Relaxed structures from a DFT study of the reaction Ge2H5* → GeH2* + GeH3* (decomposition of an adsorbed fragment; the group's GeH3 moves to a surface Si atom that is bonded to its site, and its Ge atom bonds to a surface Si atom that is bonded to its site) at neighbouring atoms of two dimers in one row (Si-Ge2H5 and Si-H) on otherwise clean Si(001)-2×1

They can include metastable forms and reference structures, such as a clean host or a free molecule. Learned potentials proposed many of the starting structures, and made any amorphous part.

A slab (Ge2H38Si112), relaxed in r2SCAN+rVV10 with the first 64 atoms held:
152
Lattice="15.3748 0 0 0 15.3748 0 0 0 27.5" pbc="T T F"
H 1.922 0.789 6
H 5.766 0.789 6
H 9.609 0.789 6
H 13.453 0.789 6
H 1.922 3.055 6
H 5.766 3.055 6
H 9.609 3.055 6
H 13.453 3.055 6
H 1.922 4.633 6
H 5.766 4.633 6
H 9.609 4.633 6
H 13.453 4.633 6
H 1.922 6.899 6
H 5.766 6.899 6
H 9.609 6.899 6
H 13.453 6.899 6
H 1.922 8.476 6
H 5.766 8.476 6
H 9.609 8.476 6
H 13.453 8.476 6
H 1.922 10.742 6
H 5.766 10.742 6
H 9.609 10.742 6
H 13.453 10.742 6
H 1.922 12.32 6
H 5.766 12.32 6
H 9.609 12.32 6
H 13.453 12.32 6
H 1.922 14.586 6
H 5.766 14.586 6
H 9.609 14.586 6
H 13.453 14.586 6
Si 1.922 1.922 6.968
Si 5.766 1.922 6.968
Si 9.609 1.922 6.968
Si 13.453 1.922 6.968
Si 1.922 5.766 6.968
Si 5.766 5.766 6.968
Si 9.609 5.766 6.968
Si 13.453 5.766 6.968
Si 1.922 9.609 6.968
Si 5.766 9.609 6.968
Si 9.609 9.609 6.968
Si 13.453 9.609 6.968
Si 1.922 13.453 6.968
Si 5.766 13.453 6.968
Si 9.609 13.453 6.968
Si 13.453 13.453 6.968
Si 0 1.922 8.327
Si 3.844 1.922 8.327
Si 7.687 1.922 8.327
Si 11.531 1.922 8.327
Si 0 5.766 8.327
Si 3.844 5.766 8.327
Si 7.687 5.766 8.327
Si 11.531 5.766 8.327
Si 0 9.609 8.327
Si 3.844 9.609 8.327
Si 7.687 9.609 8.327
Si 11.531 9.609 8.327
Si 0 13.453 8.327
Si 3.844 13.453 8.327
Si 7.687 13.453 8.327
Si 11.531 13.453 8.327
Si 3.864 -0.001 9.689
Si 7.628 -0.001 9.687
Si 11.543 0.002 9.69
Si 15.31 0.001 9.682
Si 3.898 3.84 9.674
Si 7.665 3.845 9.681
Si 11.589 3.844 9.683
Si 15.357 3.842 9.681
Si 3.86 7.688 9.682
Si 7.629 7.69 9.682
Si 11.552 7.689 9.682
Si 15.314 7.688 9.679
Si 3.908 11.533 9.678
Si 7.679 11.526 9.696
Si 11.591 11.528 9.688
Si 15.363 11.533 9.683
Si 1.949 3.841 10.938
Si 9.631 3.84 10.943
Si 1.893 7.689 10.939
Si 9.587 7.708 10.939
Si 1.957 11.535 10.939
Si 1.89 15.372 10.94
Si 9.649 11.526 10.972
Si 9.579 15.365 10.957
Si 13.423 0.002 11.14
Si 5.78 3.828 11.124
Si 13.481 3.837 11.134
Si 5.739 7.695 11.135
Si 13.43 7.693 11.136
Si 5.788 11.541 11.137
Si 13.487 11.543 11.135
Si 5.741 15.364 11.148
Si 9.613 5.781 12.243
Si 1.919 1.92 12.265
Si 9.604 1.926 12.278
Si 1.917 5.765 12.261
Si 1.924 9.611 12.264
Si 9.602 9.591 12.308
Si 1.925 13.453 12.273
Si 9.59 13.451 12.29
Si 5.76 1.918 12.548
Si 5.727 5.753 12.51
Si 13.468 5.762 12.529
Si 5.753 9.62 12.539
Si 13.472 9.621 12.536
Si 13.448 1.922 12.553
Si 5.785 13.448 12.569
Si 13.448 13.459 12.551
Si 7.756 5.779 13.728
Si 0.103 1.813 13.803
Si 7.778 1.79 13.816
Si 3.733 2.025 13.8
Si 11.419 2.026 13.807
Si 3.726 5.653 13.8
Si 11.438 5.66 13.764
Si 0.107 5.871 13.8
Si 0.114 9.506 13.798
Si 3.735 9.724 13.803
Si 7.775 9.65 13.781
Si 11.471 9.764 13.816
Si 3.746 13.344 13.804
Si 11.424 13.361 13.804
Si 7.819 13.48 13.817
Si 0.103 13.562 13.803
Si 0.99 3.84 14.535
Si 8.69 3.8 14.535
Si 2.853 7.691 14.529
Si 10.717 7.721 14.539
Si 0.99 11.537 14.54
Si 2.853 15.369 14.537
Si 10.521 15.371 14.534
Si 8.368 7.692 14.949
Si 8.445 11.542 15.019
Si 10.91 3.862 15.246
Si 10.874 11.553 15.247
Si 8.301 15.338 15.235
Si 0.628 0 15.262
Si 3.215 3.839 15.263
Si 0.63 7.688 15.256
Si 3.213 11.534 15.265
H 7.817 11.515 16.375
Ge 7.999 7.676 17.3
H 10.566 9.623 17.372
H 6.863 8.627 17.672
H 7.638 6.268 17.77
H 11.123 7.244 17.84
Ge 10.137 8.372 18.15
H 10.172 8.669 19.644

A slab (Ge2H38Si112), relaxed in r2SCAN+rVV10 with the first 64 atoms held:
152
Lattice="15.3748 0 0 0 15.3748 0 0 0 27.5" pbc="T T F"
H 1.922 0.789 6
H 5.766 0.789 6
H 9.609 0.789 6
H 13.453 0.789 6
H 1.922 3.055 6
H 5.766 3.055 6
H 9.609 3.055 6
H 13.453 3.055 6
H 1.922 4.633 6
H 5.766 4.633 6
H 9.609 4.633 6
H 13.453 4.633 6
H 1.922 6.899 6
H 5.766 6.899 6
H 9.609 6.899 6
H 13.453 6.899 6
H 1.922 8.476 6
H 5.766 8.476 6
H 9.609 8.476 6
H 13.453 8.476 6
H 1.922 10.742 6
H 5.766 10.742 6
H 9.609 10.742 6
H 13.453 10.742 6
H 1.922 12.32 6
H 5.766 12.32 6
H 9.609 12.32 6
H 13.453 12.32 6
H 1.922 14.586 6
H 5.766 14.586 6
H 9.609 14.586 6
H 13.453 14.586 6
Si 1.922 1.922 6.968
Si 5.766 1.922 6.968
Si 9.609 1.922 6.968
Si 13.453 1.922 6.968
Si 1.922 5.766 6.968
Si 5.766 5.766 6.968
Si 9.609 5.766 6.968
Si 13.453 5.766 6.968
Si 1.922 9.609 6.968
Si 5.766 9.609 6.968
Si 9.609 9.609 6.968
Si 13.453 9.609 6.968
Si 1.922 13.453 6.968
Si 5.766 13.453 6.968
Si 9.609 13.453 6.968
Si 13.453 13.453 6.968
Si 0 1.922 8.327
Si 3.844 1.922 8.327
Si 7.687 1.922 8.327
Si 11.531 1.922 8.327
Si 0 5.766 8.327
Si 3.844 5.766 8.327
Si 7.687 5.766 8.327
Si 11.531 5.766 8.327
Si 0 9.609 8.327
Si 3.844 9.609 8.327
Si 7.687 9.609 8.327
Si 11.531 9.609 8.327
Si 0 13.453 8.327
Si 3.844 13.453 8.327
Si 7.687 13.453 8.327
Si 11.531 13.453 8.327
Si 3.864 -0.001 9.689
Si 7.628 -0.001 9.687
Si 11.542 0.001 9.689
Si 15.31 0.001 9.682
Si 3.898 3.84 9.675
Si 7.665 3.845 9.681
Si 11.589 3.844 9.683
Si 15.357 3.842 9.681
Si 3.861 7.688 9.682
Si 7.63 7.69 9.682
Si 11.552 7.689 9.682
Si 15.314 7.688 9.679
Si 3.91 11.533 9.678
Si 7.68 11.526 9.696
Si 11.591 11.528 9.688
Si 15.363 11.533 9.683
Si 1.891 -0.001 10.939
Si 1.948 3.842 10.939
Si 9.63 3.839 10.942
Si 1.893 7.689 10.939
Si 9.587 7.709 10.94
Si 1.958 11.536 10.939
Si 9.649 11.525 10.973
Si 9.578 15.363 10.956
Si 13.423 0.001 11.14
Si 5.78 3.828 11.125
Si 13.482 3.837 11.134
Si 5.739 7.695 11.135
Si 13.43 7.693 11.136
Si 5.789 11.541 11.137
Si 13.487 11.542 11.135
Si 5.742 15.364 11.149
Si 9.614 5.78 12.241
Si 1.917 1.92 12.266
Si 9.604 1.924 12.278
Si 1.916 5.766 12.263
Si 1.925 9.612 12.264
Si 9.604 9.591 12.31
Si 1.925 13.455 12.272
Si 9.59 13.451 12.291
Si 5.76 1.918 12.549
Si 5.727 5.753 12.511
Si 13.468 5.763 12.53
Si 5.756 9.62 12.54
Si 13.472 9.621 12.536
Si 13.448 13.459 12.55
Si 13.448 1.922 12.552
Si 5.787 13.448 12.57
Si 7.758 5.78 13.728
Si 0.102 1.811 13.804
Si 7.78 1.788 13.817
Si 3.731 2.024 13.799
Si 11.419 2.026 13.806
Si 3.726 5.653 13.801
Si 11.436 5.662 13.762
Si 0.106 5.871 13.802
Si 0.115 9.507 13.798
Si 3.737 9.724 13.801
Si 7.777 9.652 13.782
Si 11.472 9.765 13.817
Si 3.746 13.343 13.804
Si 11.424 13.359 13.805
Si 7.821 13.48 13.819
Si 0.103 13.563 13.802
Si 0.986 3.839 14.537
Si 8.693 3.801 14.532
Si 2.855 7.691 14.528
Si 10.72 7.723 14.544
Si 0.992 11.538 14.538
Si 2.85 15.368 14.535
Si 10.524 15.37 14.534
Si 8.371 7.692 14.949
Si 8.45 11.543 15.021
Si 10.913 3.862 15.245
Si 8.305 15.338 15.237
Si 0.626 -0.001 15.265
Si 3.21 3.838 15.26
Si 0.633 7.69 15.256
Si 3.215 11.534 15.265
Si 10.879 11.553 15.252
H 7.824 11.515 16.379
Ge 8.008 7.68 17.302
H 10.597 9.6 17.325
H 6.876 8.634 17.679
H 7.646 6.273 17.778
H 11.127 7.229 17.866
Ge 10.152 8.375 18.137
H 10.187 8.72 19.621

A slab (Ge2H38Si112), relaxed in r2SCAN+rVV10 with the first 64 atoms held:
152
Lattice="15.3748 0 0 0 15.3748 0 0 0 27.5" pbc="T T F"
H 1.922 0.789 6
H 5.766 0.789 6
H 9.609 0.789 6
H 13.453 0.789 6
H 1.922 3.055 6
H 5.766 3.055 6
H 9.609 3.055 6
H 13.453 3.055 6
H 1.922 4.633 6
H 5.766 4.633 6
H 9.609 4.633 6
H 13.453 4.633 6
H 1.922 6.899 6
H 5.766 6.899 6
H 9.609 6.899 6
H 13.453 6.899 6
H 1.922 8.476 6
H 5.766 8.476 6
H 9.609 8.476 6
H 13.453 8.476 6
H 1.922 10.742 6
H 5.766 10.742 6
H 9.609 10.742 6
H 13.453 10.742 6
H 1.922 12.32 6
H 5.766 12.32 6
H 9.609 12.32 6
H 13.453 12.32 6
H 1.922 14.586 6
H 5.766 14.586 6
H 9.609 14.586 6
H 13.453 14.586 6
Si 1.922 1.922 6.968
Si 5.766 1.922 6.968
Si 9.609 1.922 6.968
Si 13.453 1.922 6.968
Si 1.922 5.766 6.968
Si 5.766 5.766 6.968
Si 9.609 5.766 6.968
Si 13.453 5.766 6.968
Si 1.922 9.609 6.968
Si 5.766 9.609 6.968
Si 9.609 9.609 6.968
Si 13.453 9.609 6.968
Si 1.922 13.453 6.968
Si 5.766 13.453 6.968
Si 9.609 13.453 6.968
Si 13.453 13.453 6.968
Si 0 1.922 8.327
Si 3.844 1.922 8.327
Si 7.687 1.922 8.327
Si 11.531 1.922 8.327
Si 0 5.766 8.327
Si 3.844 5.766 8.327
Si 7.687 5.766 8.327
Si 11.531 5.766 8.327
Si 0 9.609 8.327
Si 3.844 9.609 8.327
Si 7.687 9.609 8.327
Si 11.531 9.609 8.327
Si 0 13.453 8.327
Si 3.844 13.453 8.327
Si 7.687 13.453 8.327
Si 11.531 13.453 8.327
Si 3.864 -0.001 9.688
Si 7.628 -0.001 9.687
Si 11.543 0.002 9.689
Si 15.31 0.001 9.683
Si 3.899 3.841 9.674
Si 7.666 3.845 9.681
Si 11.589 3.845 9.684
Si 15.356 3.842 9.682
Si 3.861 7.688 9.682
Si 7.63 7.689 9.681
Si 11.552 7.688 9.682
Si 15.313 7.688 9.679
Si 3.908 11.533 9.678
Si 7.68 11.527 9.695
Si 11.591 11.528 9.688
Si 15.363 11.533 9.683
Si 1.949 3.841 10.938
Si 9.631 3.842 10.945
Si 1.893 7.69 10.938
Si 9.588 7.708 10.94
Si 1.957 11.535 10.939
Si 1.891 15.372 10.94
Si 9.648 11.527 10.971
Si 9.579 15.365 10.956
Si 13.423 0 11.142
Si 5.781 3.829 11.124
Si 13.481 3.837 11.136
Si 5.74 7.695 11.134
Si 13.43 7.691 11.137
Si 5.788 11.541 11.136
Si 13.486 11.542 11.135
Si 5.741 15.364 11.147
Si 9.613 5.784 12.248
Si 1.921 1.921 12.264
Si 9.604 1.925 12.277
Si 1.919 5.766 12.26
Si 1.925 9.611 12.263
Si 9.603 9.593 12.305
Si 1.925 13.454 12.273
Si 9.591 13.452 12.29
Si 5.76 1.918 12.546
Si 5.729 5.754 12.511
Si 13.467 5.761 12.533
Si 5.755 9.619 12.538
Si 13.472 9.619 12.534
Si 13.448 1.921 12.554
Si 5.786 13.448 12.567
Si 13.447 13.457 12.553
Si 7.756 5.783 13.735
Si 0.105 1.813 13.8
Si 7.778 1.789 13.814
Si 3.734 2.025 13.8
Si 11.417 2.021 13.807
Si 3.728 5.654 13.799
Si 11.437 5.654 13.771
Si 0.11 5.872 13.798
Si 0.114 9.507 13.798
Si 3.736 9.723 13.801
Si 7.777 9.651 13.778
Si 11.469 9.756 13.809
Si 3.747 13.344 13.804
Si 11.421 13.353 13.808
Si 7.819 13.482 13.814
Si 0.103 13.562 13.802
Si 0.992 3.841 14.533
Si 8.685 3.8 14.536
Si 2.856 7.691 14.528
Si 0.992 11.537 14.539
Si 2.856 15.369 14.538
Si 10.52 15.365 14.535
Si 10.725 7.717 14.556
Si 8.376 7.697 14.951
Si 8.444 11.544 15.014
Si 10.904 3.853 15.247
Si 10.874 11.542 15.248
Si 8.3 15.338 15.234
Si 0.63 0 15.259
Si 3.217 3.84 15.262
Si 0.632 7.689 15.255
Si 3.215 11.534 15.263
H 7.81 11.519 16.368
H 10.961 8.895 17.203
Ge 7.999 7.692 17.298
H 6.632 8.283 17.637
H 8.042 6.249 17.803
Ge 9.822 8.963 18.234
H 9.437 10.418 18.449
H 10.323 8.359 19.541

A slab (Ge2H38Si112), relaxed in r2SCAN+rVV10 with the first 64 atoms held:
152
Lattice="15.3748 0 0 0 15.3748 0 0 0 27.5" pbc="T T F"
H 1.922 0.789 6
H 5.766 0.789 6
H 9.609 0.789 6
H 13.453 0.789 6
H 1.922 3.055 6
H 5.766 3.055 6
H 9.609 3.055 6
H 13.453 3.055 6
H 1.922 4.633 6
H 5.766 4.633 6
H 9.609 4.633 6
H 13.453 4.633 6
H 1.922 6.899 6
H 5.766 6.899 6
H 9.609 6.899 6
H 13.453 6.899 6
H 1.922 8.476 6
H 5.766 8.476 6
H 9.609 8.476 6
H 13.453 8.476 6
H 1.922 10.742 6
H 5.766 10.742 6
H 9.609 10.742 6
H 13.453 10.742 6
H 1.922 12.32 6
H 5.766 12.32 6
H 9.609 12.32 6
H 13.453 12.32 6
H 1.922 14.586 6
H 5.766 14.586 6
H 9.609 14.586 6
H 13.453 14.586 6
Si 1.922 1.922 6.968
Si 5.766 1.922 6.968
Si 9.609 1.922 6.968
Si 13.453 1.922 6.968
Si 1.922 5.766 6.968
Si 5.766 5.766 6.968
Si 9.609 5.766 6.968
Si 13.453 5.766 6.968
Si 1.922 9.609 6.968
Si 5.766 9.609 6.968
Si 9.609 9.609 6.968
Si 13.453 9.609 6.968
Si 1.922 13.453 6.968
Si 5.766 13.453 6.968
Si 9.609 13.453 6.968
Si 13.453 13.453 6.968
Si 0 1.922 8.327
Si 3.844 1.922 8.327
Si 7.687 1.922 8.327
Si 11.531 1.922 8.327
Si 0 5.766 8.327
Si 3.844 5.766 8.327
Si 7.687 5.766 8.327
Si 11.531 5.766 8.327
Si 0 9.609 8.327
Si 3.844 9.609 8.327
Si 7.687 9.609 8.327
Si 11.531 9.609 8.327
Si 0 13.453 8.327
Si 3.844 13.453 8.327
Si 7.687 13.453 8.327
Si 11.531 13.453 8.327
Si 3.863 0 9.685
Si 7.628 -0.001 9.685
Si 11.544 0.001 9.687
Si 15.315 0.002 9.679
Si 3.901 3.841 9.677
Si 7.669 3.843 9.683
Si 11.586 3.844 9.687
Si 15.353 3.843 9.687
Si 3.864 7.687 9.683
Si 7.641 7.69 9.689
Si 11.555 7.688 9.684
Si 15.316 7.686 9.679
Si 3.904 11.532 9.678
Si 7.669 11.531 9.684
Si 11.585 11.53 9.685
Si 15.358 11.531 9.685
Si 1.893 0 10.94
Si 1.95 3.843 10.94
Si 1.895 7.686 10.939
Si 1.953 11.532 10.94
Si 9.63 3.849 10.952
Si 9.6 7.703 10.956
Si 9.631 11.529 10.951
Si 9.581 15.372 10.954
Si 13.429 0.008 11.133
Si 5.786 3.833 11.128
Si 13.476 3.844 11.145
Si 5.744 7.688 11.134
Si 13.434 7.681 11.137
Si 5.786 11.536 11.134
Si 13.477 11.53 11.136
Si 5.74 15.371 11.143
Si 1.922 1.921 12.266
Si 9.604 1.925 12.28
Si 1.921 5.765 12.267
Si 9.636 5.778 12.266
Si 1.927 9.609 12.265
Si 9.612 9.619 12.287
Si 9.574 13.447 12.271
Si 1.926 13.454 12.268
Si 5.747 5.754 12.524
Si 5.759 9.612 12.535
Si 13.471 9.606 12.539
Si 13.472 13.46 12.531
Si 5.764 1.92 12.55
Si 13.451 1.92 12.555
Si 13.45 5.763 12.554
Si 5.772 13.453 12.552
Si 7.78 5.793 13.749
Si 0.107 1.813 13.803
Si 7.784 1.804 13.818
Si 3.737 2.026 13.803
Si 11.423 2.026 13.814
Si 3.736 5.653 13.801
Si 11.417 5.691 13.797
Si 0.106 5.871 13.801
Si 0.115 9.497 13.801
Si 7.791 9.609 13.764
Si 11.448 9.611 13.784
Si 3.741 9.717 13.799
Si 3.743 13.346 13.801
Si 11.438 13.422 13.761
Si 7.8 13.507 13.802
Si 0.112 13.561 13.803
Si 10.491 0.023 14.543
Si 0.993 3.843 14.536
Si 8.71 3.809 14.542
Si 2.861 7.687 14.534
Si 0.994 11.529 14.534
Si 2.853 15.372 14.538
Si 10.808 7.663 14.904
Si 8.417 7.69 14.987
Si 8.36 11.544 14.98
Si 10.759 11.526 14.951
Si 10.925 3.857 15.239
Si 8.275 15.346 15.246
Si 0.628 0 15.264
Si 3.217 3.841 15.263
Si 0.637 7.683 15.26
Si 3.218 11.531 15.258
H 7.849 11.526 16.383
Ge 7.629 7.815 17.223
H 6.23 8.437 17.236
H 10.082 9.932 17.442
H 7.534 6.422 17.847
Ge 9.209 9.17 18.443
H 10.115 8.278 19.283
H 8.516 10.182 19.347

A slab (Ge2H40Si112), relaxed in r2SCAN+rVV10 with the first 64 atoms held:
154
Lattice="15.3748 0 0 0 15.3748 0 0 0 27.5" pbc="T T F"
H 1.922 0.789 6
H 5.766 0.789 6
H 9.609 0.789 6
H 13.453 0.789 6
H 1.922 3.055 6
H 5.766 3.055 6
H 9.609 3.055 6
H 13.453 3.055 6
H 1.922 4.633 6
H 5.766 4.633 6
H 9.609 4.633 6
H 13.453 4.633 6
H 1.922 6.899 6
H 5.766 6.899 6
H 9.609 6.899 6
H 13.453 6.899 6
H 1.922 8.476 6
H 5.766 8.476 6
H 9.609 8.476 6
H 13.453 8.476 6
H 1.922 10.742 6
H 5.766 10.742 6
H 9.609 10.742 6
H 13.453 10.742 6
H 1.922 12.32 6
H 5.766 12.32 6
H 9.609 12.32 6
H 13.453 12.32 6
H 1.922 14.586 6
H 5.766 14.586 6
H 9.609 14.586 6
H 13.453 14.586 6
Si 1.922 1.922 6.968
Si 5.766 1.922 6.968
Si 9.609 1.922 6.968
Si 13.453 1.922 6.968
Si 1.922 5.766 6.968
Si 5.766 5.766 6.968
Si 9.609 5.766 6.968
Si 13.453 5.766 6.968
Si 1.922 9.609 6.968
Si 5.766 9.609 6.968
Si 9.609 9.609 6.968
Si 13.453 9.609 6.968
Si 1.922 13.453 6.968
Si 5.766 13.453 6.968
Si 9.609 13.453 6.968
Si 13.453 13.453 6.968
Si 0 1.922 8.327
Si 3.844 1.922 8.327
Si 7.687 1.922 8.327
Si 11.531 1.922 8.327
Si 0 5.766 8.327
Si 3.844 5.766 8.327
Si 7.687 5.766 8.327
Si 11.531 5.766 8.327
Si 0 9.609 8.327
Si 3.844 9.609 8.327
Si 7.687 9.609 8.327
Si 11.531 9.609 8.327
Si 0 13.453 8.327
Si 3.844 13.453 8.327
Si 7.687 13.453 8.327
Si 11.531 13.453 8.327
Si 3.863 0 9.688
Si 7.63 -0.001 9.687
Si 11.546 0.001 9.687
Si 15.313 0.002 9.681
Si 3.897 3.835 9.665
Si 7.69 3.846 9.694
Si 11.576 3.849 9.699
Si 15.353 3.84 9.682
Si 3.861 7.687 9.679
Si 7.638 7.69 9.685
Si 11.558 7.688 9.684
Si 15.316 7.686 9.68
Si 3.894 11.539 9.664
Si 7.68 11.528 9.688
Si 11.572 11.524 9.696
Si 15.355 11.534 9.68
Si 1.891 0 10.942
Si 1.95 3.837 10.93
Si 1.896 7.687 10.938
Si 9.598 7.696 10.948
Si 1.949 11.538 10.931
Si 9.638 3.885 11.008
Si 9.627 11.484 10.994
Si 9.584 15.37 10.956
Si 13.427 0.007 11.138
Si 5.783 3.813 11.098
Si 13.478 3.839 11.14
Si 5.741 7.69 11.126
Si 13.437 7.683 11.142
Si 13.477 11.536 11.129
Si 5.776 11.562 11.098
Si 5.742 15.372 11.146
Si 1.924 1.923 12.266
Si 9.605 1.925 12.292
Si 1.931 5.758 12.256
Si 9.645 5.837 12.341
Si 9.617 9.55 12.344
Si 1.93 9.616 12.254
Si 9.577 13.436 12.267
Si 1.926 13.453 12.267
Si 5.764 1.92 12.549
Si 5.739 5.722 12.475
Si 13.456 5.751 12.547
Si 13.466 9.622 12.532
Si 5.743 9.653 12.479
Si 13.464 13.458 12.536
Si 13.452 1.922 12.56
Si 5.773 13.453 12.551
Si 7.728 5.793 13.74
Si 0.11 1.815 13.806
Si 7.784 1.803 13.823
Si 3.738 2.029 13.804
Si 11.425 2.025 13.83
Si 3.753 5.628 13.772
Si 11.457 5.735 13.847
Si 0.117 5.859 13.785
Si 0.118 9.511 13.785
Si 7.729 9.624 13.752
Si 11.466 9.596 13.816
Si 3.753 9.748 13.769
Si 3.744 13.347 13.801
Si 11.422 13.413 13.763
Si 7.808 13.501 13.802
Si 0.109 13.561 13.804
Si 1.005 3.84 14.539
Si 2.927 7.689 14.466
Si 1 11.534 14.536
Si 2.858 15.373 14.537
Si 10.48 0.021 14.55
Si 8.688 3.817 14.556
Si 8.362 11.537 14.987
Si 10.773 11.518 15.01
Si 7.602 7.704 15.092
Si 10.904 3.869 15.225
Si 0.728 7.685 15.177
Si 11.432 7.678 15.185
Si 0.633 0 15.261
Si 3.233 3.843 15.269
Si 3.227 11.533 15.262
Si 8.265 15.343 15.251
H 6.283 7.677 15.798
H 7.846 11.523 16.388
H 11.309 11.562 16.402
Ge 9.464 7.715 16.526
H 13.879 6.46 17.023
Ge 12.994 7.701 16.998
H 13.864 8.955 16.995
H 9.492 8.983 17.387
H 9.481 6.506 17.464
H 12.16 7.714 18.283

A slab (Ge2H38Si112), relaxed in r2SCAN+rVV10 with the first 64 atoms held:
152
Lattice="15.3748 0 0 0 15.3748 0 0 0 27.5" pbc="T T F"
H 1.922 0.789 6
H 5.766 0.789 6
H 9.609 0.789 6
H 13.453 0.789 6
H 1.922 3.055 6
H 5.766 3.055 6
H 9.609 3.055 6
H 13.453 3.055 6
H 1.922 4.633 6
H 5.766 4.633 6
H 9.609 4.633 6
H 13.453 4.633 6
H 1.922 6.899 6
H 5.766 6.899 6
H 9.609 6.899 6
H 13.453 6.899 6
H 1.922 8.476 6
H 5.766 8.476 6
H 9.609 8.476 6
H 13.453 8.476 6
H 1.922 10.742 6
H 5.766 10.742 6
H 9.609 10.742 6
H 13.453 10.742 6
H 1.922 12.32 6
H 5.766 12.32 6
H 9.609 12.32 6
H 13.453 12.32 6
H 1.922 14.586 6
H 5.766 14.586 6
H 9.609 14.586 6
H 13.453 14.586 6
Si 1.922 1.922 6.968
Si 5.766 1.922 6.968
Si 9.609 1.922 6.968
Si 13.453 1.922 6.968
Si 1.922 5.766 6.968
Si 5.766 5.766 6.968
Si 9.609 5.766 6.968
Si 13.453 5.766 6.968
Si 1.922 9.609 6.968
Si 5.766 9.609 6.968
Si 9.609 9.609 6.968
Si 13.453 9.609 6.968
Si 1.922 13.453 6.968
Si 5.766 13.453 6.968
Si 9.609 13.453 6.968
Si 13.453 13.453 6.968
Si 0 1.922 8.327
Si 3.844 1.922 8.327
Si 7.687 1.922 8.327
Si 11.531 1.922 8.327
Si 0 5.766 8.327
Si 3.844 5.766 8.327
Si 7.687 5.766 8.327
Si 11.531 5.766 8.327
Si 0 9.609 8.327
Si 3.844 9.609 8.327
Si 7.687 9.609 8.327
Si 11.531 9.609 8.327
Si 0 13.453 8.327
Si 3.844 13.453 8.327
Si 7.687 13.453 8.327
Si 11.531 13.453 8.327
Si 3.864 0.001 9.687
Si 7.63 -0.001 9.687
Si 11.546 0 9.687
Si 15.314 0.002 9.68
Si 3.897 3.836 9.666
Si 7.689 3.846 9.692
Si 11.578 3.849 9.697
Si 15.354 3.84 9.682
Si 3.86 7.687 9.679
Si 7.636 7.689 9.686
Si 11.554 7.688 9.688
Si 15.316 7.686 9.68
Si 3.896 11.539 9.664
Si 7.684 11.528 9.69
Si 11.574 11.524 9.695
Si 15.357 11.534 9.679
Si 1.891 0.001 10.94
Si 1.95 3.838 10.931
Si 1.895 7.687 10.94
Si 1.95 11.538 10.931
Si 9.638 3.883 11.002
Si 9.591 7.693 10.956
Si 9.633 11.489 10.998
Si 9.584 15.369 10.956
Si 5.741 -0.001 11.144
Si 13.428 0.007 11.137
Si 5.783 3.814 11.098
Si 13.479 3.838 11.138
Si 5.738 7.69 11.125
Si 13.436 7.68 11.141
Si 13.478 11.536 11.128
Si 5.778 11.563 11.099
Si 1.924 1.923 12.266
Si 9.606 1.925 12.283
Si 1.931 5.758 12.256
Si 9.645 5.826 12.344
Si 1.932 9.617 12.255
Si 9.619 9.555 12.349
Si 9.575 13.439 12.279
Si 1.925 13.453 12.265
Si 5.765 1.922 12.548
Si 5.735 5.724 12.475
Si 13.458 5.75 12.547
Si 13.473 9.62 12.529
Si 5.74 9.652 12.477
Si 13.471 13.457 12.534
Si 13.453 1.921 12.557
Si 5.772 13.456 12.551
Si 0.11 1.813 13.806
Si 7.788 1.809 13.817
Si 3.739 2.03 13.802
Si 11.424 2.023 13.818
Si 3.752 5.627 13.773
Si 11.457 5.726 13.847
Si 7.716 5.794 13.752
Si 0.118 5.857 13.786
Si 0.121 9.511 13.787
Si 7.72 9.63 13.755
Si 11.477 9.584 13.816
Si 3.754 9.749 13.771
Si 3.742 13.347 13.797
Si 11.439 13.413 13.772
Si 7.801 13.512 13.807
Si 0.113 13.562 13.804
Si 2.858 0 14.536
Si 10.489 0.018 14.549
Si 1.004 3.837 14.539
Si 2.935 7.689 14.472
Si 1 11.535 14.538
Si 8.687 3.825 14.552
Si 8.347 11.544 14.987
Si 10.749 11.513 14.951
Si 7.643 7.709 15.07
Si 10.906 3.86 15.225
Si 0.732 7.684 15.177
Si 11.447 7.666 15.185
Si 0.633 -0.001 15.265
Si 3.231 3.842 15.269
Si 3.227 11.535 15.263
Si 8.273 15.353 15.252
H 7.845 11.523 16.391
Ge 9.471 7.71 16.537
H 13.889 6.438 17.023
Ge 13.004 7.679 17.005
H 13.869 8.936 17.014
H 9.508 8.975 17.399
H 9.487 6.491 17.462
H 12.165 7.68 18.286
